Relaxed structures from a DFT study of Zn on Sn's site in free-standing monolayer 1T-SnSe2

They can include metastable forms and reference structures, such as a clean host or a free molecule. Learned potentials proposed many of the starting structures, and made any amorphous part.

A slab (Se72Sn35Zn, charge +1, net moment 1 μB), relaxed in rev-vdW-DF2:
108
Lattice="23.0873 0 0 -11.5437 19.9942 0 0 0 19" pbc="T T F"
Se 21.028 1.111 7.702
Se 11.476 17.655 7.704
Se 13.479 1.095 7.845
Se 11.517 4.432 7.829
Se 15.406 4.426 7.809
Se -1.893 7.744 7.847
Se 9.597 7.758 7.829
Se 13.458 7.77 7.785
Se 17.333 7.752 7.782
Se -3.832 11.117 7.794
Se 0.013 11.105 7.849
Se 7.688 11.125 7.845
Se 11.536 11.13 7.809
Se 15.38 11.135 7.783
Se -5.784 14.483 7.847
Se -1.92 14.453 7.849
Se 9.576 1.101 7.891
Se 17.371 1.094 7.882
Se 7.647 4.415 7.906
Se 19.288 4.397 7.861
Se 1.928 7.729 7.941
Se 5.741 7.743 7.891
Se 3.847 11.1 7.869
Se 1.93 14.444 7.864
Se 5.774 14.449 7.886
Se 9.633 14.497 7.883
Se 13.452 14.506 7.862
Se -3.886 17.799 7.941
Se -0.007 17.776 7.869
Se 3.857 17.77 7.886
Se 7.68 17.763 7.943
Se 0.076 0.044 7.999
Se 0.098 4.356 8.032
Se -7.722 17.901 8.032
Se 5.653 1.058 8.065
Se 3.743 4.367 8.066
Sn 13.466 3.336 9.423
Sn 17.305 3.334 9.442
Sn 11.545 6.665 9.408
Sn 15.386 6.665 9.384
Sn 19.226 6.679 9.423
Sn -1.931 10.013 9.425
Sn 9.622 9.994 9.424
Sn 13.465 9.992 9.384
Sn 17.311 9.995 9.375
Sn -3.838 13.315 9.425
Sn 11.54 13.32 9.443
Sn 15.398 13.311 9.424
Sn 9.623 3.338 9.473
Sn -0.029 6.724 9.541
Sn 7.702 6.665 9.474
Sn 1.923 10.016 9.489
Sn 5.777 10.012 9.466
Sn 0.002 13.331 9.45
Sn 3.845 13.328 9.474
Sn 7.687 13.326 9.477
Sn -5.735 16.608 9.541
Sn 5.746 16.647 9.524
Sn -1.908 16.652 9.488
Sn 1.921 16.661 9.474
Sn 0.016 19.991 9.466
Sn 3.84 19.989 9.476
Sn 5.779 3.337 9.586
Sn -1.935 3.37 9.581
Sn 3.869 6.714 9.566
Sn -9.592 16.634 9.582
Sn 9.571 16.655 9.569
Sn -3.794 19.988 9.565
Sn 7.665 19.955 9.568
Sn 1.898 3.563 9.887
Sn -7.509 19.857 9.887
Zn 0.014 0.006 10.545
Se 15.389 2.229 11.044
Se 13.471 5.569 11.006
Se 17.311 5.565 11.012
Se -3.863 8.895 11.005
Se 11.559 8.882 11.006
Se 15.389 8.885 10.98
Se -5.772 12.202 11.005
Se -1.93 12.215 11.036
Se 9.625 12.213 11.045
Se 13.475 12.209 11.013
Se 7.723 2.212 11.145
Se 11.549 2.224 11.052
Se 19.216 2.222 11.1
Se -1.963 5.609 11.108
Se 5.777 5.582 11.145
Se 9.635 5.562 11.054
Se -0.034 8.936 11.092
Se 3.864 8.933 11.111
Se 7.701 8.89 11.052
Se 1.914 12.234 11.074
Se 5.774 12.217 11.074
Se -7.667 15.489 11.108
Se -3.822 15.497 11.092
Se 0.009 15.535 11.074
Se 3.822 15.537 11.096
Se 7.676 15.508 11.125
Se 11.532 15.53 11.102
Se -1.875 18.874 11.111
Se 1.924 18.886 11.074
Se 5.725 18.888 11.125
Se 3.783 2.184 11.245
Se 9.532 18.833 11.174
Se -0.048 2.32 11.262
Se 1.924 5.738 11.298
Se -9.557 18.792 11.265
Se -5.612 18.792 11.297

A slab (Se72Sn35Zn), relaxed in rev-vdW-DF2:
108
Lattice="23.0873 0 0 -11.5437 19.9942 0 0 0 19" pbc="T T F"
Se 9.606 1.088 7.735
Se 13.517 1.114 7.716
Se 21.302 1.396 7.723
Se 7.639 4.398 7.708
Se 11.527 4.428 7.71
Se 5.707 7.721 7.71
Se 9.596 7.76 7.707
Se 13.463 7.778 7.735
Se 3.845 11.118 7.728
Se 7.676 11.07 7.72
Se 11.542 11.115 7.746
Se 1.937 14.453 7.738
Se 5.791 14.46 7.725
Se 11.616 17.492 7.735
Se 0.01 17.77 7.744
Se 3.894 17.788 7.73
Se 17.466 1.151 7.779
Se 3.7 4.31 7.751
Se 15.408 4.45 7.751
Se -0.129 4.584 7.844
Se -1.95 7.827 7.814
Se 1.869 7.797 7.765
Se 17.321 7.784 7.778
Se -3.859 11.135 7.772
Se -0.008 11.124 7.768
Se 15.399 11.095 7.761
Se 9.614 14.432 7.772
Se -5.77 14.475 7.784
Se -1.919 14.455 7.771
Se 13.507 14.456 7.82
Se -3.865 17.764 7.827
Se 7.766 17.832 7.775
Se 5.655 1.007 7.888
Se 19.271 4.469 7.863
Se -7.719 17.882 7.943
Se 0.474 0.766 8.034
Sn 11.588 0 9.322
Sn 15.454 0.007 9.328
Sn 5.699 3.308 9.317
Sn 9.594 3.326 9.308
Sn 13.465 3.339 9.314
Sn 3.788 6.631 9.313
Sn 7.662 6.64 9.291
Sn 11.524 6.656 9.308
Sn 5.757 9.977 9.315
Sn 9.604 9.985 9.319
Sn 13.45 9.998 9.347
Sn 3.875 13.345 9.326
Sn 7.712 13.321 9.336
Sn 1.965 16.674 9.334
Sn 5.826 16.673 9.332
Sn 1.684 3.313 9.395
Sn 17.318 3.361 9.393
Sn -3.876 6.716 9.425
Sn -0.029 6.74 9.443
Sn 15.375 6.676 9.354
Sn -1.937 10.036 9.388
Sn 1.933 10.02 9.351
Sn 17.296 10.01 9.37
Sn -3.844 13.334 9.369
Sn 0.02 13.347 9.355
Sn 11.538 13.329 9.374
Sn 15.375 13.314 9.384
Sn -5.751 16.608 9.446
Sn -1.893 16.66 9.381
Sn 9.693 16.689 9.37
Sn -3.795 19.986 9.401
Sn 13.419 16.661 9.477
Sn 7.786 19.989 9.452
Sn -1.958 3.439 9.611
Sn -7.514 19.823 9.785
Zn 0.094 0.13 10.435
Se 3.703 2.197 10.939
Se 7.661 2.228 10.939
Se 11.53 2.222 10.905
Se 15.372 2.22 10.933
Se 5.73 5.52 10.901
Se 9.585 5.536 10.9
Se 13.438 5.545 10.925
Se 7.668 8.846 10.905
Se 3.845 8.871 10.924
Se 11.516 8.857 10.922
Se 1.951 12.24 10.944
Se 5.783 12.209 10.919
Se 9.612 12.175 10.947
Se 3.883 15.563 10.927
Se 7.72 15.565 10.934
Se 1.968 18.9 10.922
Se 1.933 5.536 10.964
Se 17.271 5.583 10.995
Se -3.875 8.948 10.998
Se 0.01 8.946 11.001
Se 15.366 8.89 10.959
Se -5.78 12.233 10.971
Se -1.909 12.245 10.973
Se 13.44 12.19 10.977
Se -7.688 15.538 11.022
Se -3.801 15.524 11.003
Se 11.52 15.495 11.046
Se 0.044 15.568 10.956
Se -1.853 18.894 10.967
Se 5.797 18.89 10.953
Se 9.633 18.871 11.032
Se 19.187 2.229 11.056
Se -1.975 5.687 11.095
Se -9.53 18.799 11.202
Se -5.576 18.795 11.173
Se -0.089 2.455 11.293

A slab (Se72Sn35Zn, charge -1, net moment 1 μB), relaxed in rev-vdW-DF2:
108
Lattice="23.0873 0 0 -11.5437 19.9942 0 0 0 19" pbc="T T F"
Se 17.294 1.109 7.845
Se 21.164 1.112 7.824
Se 19.231 4.464 7.849
Se 7.709 17.752 7.848
Se 9.595 1.103 7.917
Se 13.446 1.111 7.881
Se 0.024 4.443 7.856
Se 3.837 4.414 7.919
Se 7.676 4.432 7.921
Se 11.527 4.444 7.9
Se 15.377 4.452 7.873
Se -1.919 7.782 7.881
Se 1.929 7.773 7.899
Se 5.764 7.767 7.91
Se 9.609 7.78 7.908
Se 13.459 7.789 7.9
Se 17.307 7.794 7.886
Se -3.845 11.112 7.908
Se 0.004 11.107 7.903
Se 3.849 11.103 7.905
Se 7.698 11.116 7.906
Se 11.544 11.129 7.918
Se 15.388 11.133 7.918
Se -5.764 14.447 7.935
Se -1.922 14.437 7.915
Se 1.924 14.434 7.896
Se 5.775 14.435 7.889
Se 9.641 14.466 7.913
Se -3.851 17.762 7.935
Se -0.005 17.767 7.902
Se 3.843 17.766 7.87
Se 1.888 1.043 7.966
Se 5.73 1.088 7.959
Se 13.467 14.49 7.957
Se -7.679 17.763 7.961
Se 11.585 17.84 7.965
Sn 19.313 0.024 9.399
Sn 17.328 3.325 9.446
Sn 21.179 3.256 9.403
Zn 0 0 9.504
Sn 11.544 0 9.495
Sn 15.413 0.008 9.459
Sn 1.882 3.258 9.502
Sn 5.744 3.308 9.535
Sn 9.607 3.327 9.508
Sn 13.468 3.331 9.481
Sn -0.007 6.628 9.474
Sn 3.832 6.636 9.507
Sn 19.243 6.641 9.466
Sn 7.686 6.657 9.509
Sn 11.539 6.667 9.498
Sn 15.392 6.665 9.482
Sn -5.772 9.997 9.502
Sn -1.922 9.983 9.496
Sn 1.922 9.984 9.501
Sn 5.772 9.997 9.504
Sn 9.621 10.009 9.506
Sn 13.466 10.011 9.508
Sn -3.849 13.329 9.518
Sn 0.004 13.327 9.504
Sn 3.857 13.336 9.494
Sn -7.7 13.353 9.534
Sn 7.711 13.358 9.497
Sn 11.551 13.366 9.529
Sn -1.924 16.663 9.517
Sn 1.936 16.667 9.486
Sn 5.799 16.686 9.462
Sn 9.661 16.736 9.499
Sn -3.869 19.986 9.534
Sn -9.635 16.738 9.598
Sn -5.784 16.669 9.554
Sn -7.769 19.97 9.598
Se -0.041 2.156 11.038
Se 19.222 2.229 11.039
Se -1.925 5.504 11.044
Se 5.812 18.907 11.036
Se 9.653 18.95 11.035
Se 3.836 2.241 11.15
Se 7.701 2.227 11.124
Se 11.548 2.225 11.092
Se 15.394 2.23 11.062
Se 1.902 5.527 11.09
Se 17.307 5.546 11.065
Se 5.769 5.556 11.112
Se 9.62 5.556 11.103
Se 13.465 5.554 11.084
Se -3.845 8.86 11.084
Se -0.002 8.864 11.087
Se 3.846 8.876 11.101
Se 7.694 8.888 11.101
Se 11.54 8.886 11.102
Se 15.388 8.881 11.095
Se -5.764 12.201 11.115
Se -1.916 12.206 11.102
Se 1.934 12.215 11.096
Se 5.779 12.228 11.095
Se 9.615 12.222 11.106
Se 13.463 12.213 11.122
Se -3.833 15.543 11.126
Se 0.017 15.552 11.098
Se 3.866 15.565 11.077
Se 7.704 15.582 11.081
Se 11.519 15.552 11.146
Se -1.902 18.885 11.112
Se 1.948 18.892 11.076
Se -7.687 15.53 11.151
Se -9.618 18.883 11.176
Se -5.749 18.886 11.152

A slab (Se72Sn35Zn, charge -2), relaxed in rev-vdW-DF2:
108
Lattice="23.0873 0 0 -11.5437 19.9942 0 0 0 19" pbc="T T F"
Se 1.904 1.1 7.906
Se 5.761 1.105 7.92
Se 9.618 1.111 7.912
Se 13.468 1.111 7.912
Se 17.326 1.105 7.919
Se 21.182 1.101 7.905
Se 0 4.45 7.877
Se 3.837 4.436 7.92
Se 7.69 4.44 7.923
Se 11.544 4.441 7.924
Se 15.397 4.44 7.922
Se 19.25 4.437 7.92
Se -1.923 7.779 7.891
Se 1.923 7.779 7.891
Se 5.771 7.774 7.912
Se 9.618 7.776 7.924
Se 13.469 7.776 7.924
Se 17.316 7.774 7.912
Se -3.849 11.107 7.893
Se 0 11.11 7.887
Se 3.849 11.107 7.893
Se 7.696 11.109 7.912
Se 11.544 11.114 7.922
Se 15.391 11.109 7.912
Se -5.768 14.44 7.89
Se -1.922 14.439 7.887
Se 1.922 14.439 7.886
Se 5.768 14.439 7.889
Se 9.62 14.452 7.918
Se 13.468 14.452 7.918
Se -7.69 17.77 7.876
Se -3.845 17.77 7.89
Se 0 17.774 7.893
Se 3.845 17.77 7.889
Se 7.69 17.77 7.875
Se 11.544 17.795 7.905
Zn 0 0 9.5
Sn 3.743 0 9.5
Sn 7.663 0 9.501
Sn 11.544 0 9.5
Sn 15.424 0 9.499
Sn 19.344 0 9.499
Sn -1.872 3.242 9.501
Sn 1.871 3.242 9.501
Sn 5.737 3.312 9.517
Sn 9.608 3.327 9.517
Sn 13.479 3.327 9.516
Sn 17.351 3.312 9.516
Sn -3.832 6.636 9.501
Sn 0 6.624 9.485
Sn 3.831 6.636 9.501
Sn 7.685 6.658 9.516
Sn 11.544 6.665 9.519
Sn 15.402 6.658 9.516
Sn -5.772 9.997 9.5
Sn -1.923 9.985 9.485
Sn 1.923 9.985 9.485
Sn 5.772 9.997 9.5
Sn 9.621 10.01 9.516
Sn 13.467 10.01 9.516
Sn -3.858 13.337 9.485
Sn 0 13.33 9.481
Sn 3.858 13.336 9.484
Sn -7.712 13.358 9.5
Sn 7.712 13.358 9.499
Sn 11.544 13.37 9.515
Sn -5.807 16.683 9.484
Sn -1.935 16.667 9.485
Sn 1.935 16.667 9.484
Sn 5.807 16.682 9.483
Sn -9.672 16.752 9.499
Sn 9.672 16.753 9.498
Se 0 2.199 11.095
Se 3.853 2.224 11.125
Se 7.698 2.224 11.111
Se 11.544 2.22 11.107
Se 15.389 2.224 11.11
Se 19.234 2.225 11.124
Se -1.924 5.542 11.082
Se 1.923 5.542 11.082
Se 5.775 5.555 11.111
Se 9.622 5.555 11.114
Se 13.466 5.555 11.114
Se 17.312 5.554 11.11
Se -3.847 8.885 11.089
Se 0 8.88 11.078
Se 3.847 8.886 11.089
Se 7.695 8.887 11.107
Se 11.544 8.885 11.114
Se 15.392 8.887 11.107
Se -5.772 12.22 11.089
Se -1.925 12.218 11.077
Se 1.926 12.218 11.077
Se 5.773 12.22 11.088
Se 9.621 12.216 11.11
Se 13.466 12.215 11.11
Se 11.543 15.545 11.123
Se -7.707 15.557 11.081
Se -3.854 15.554 11.078
Se 0 15.553 11.077
Se 3.854 15.555 11.077
Se 7.707 15.558 11.08
Se -9.638 18.894 11.094
Se -5.783 18.889 11.081
Se -1.925 18.883 11.089
Se 1.926 18.883 11.088
Se 5.783 18.889 11.08
Se 9.639 18.894 11.093
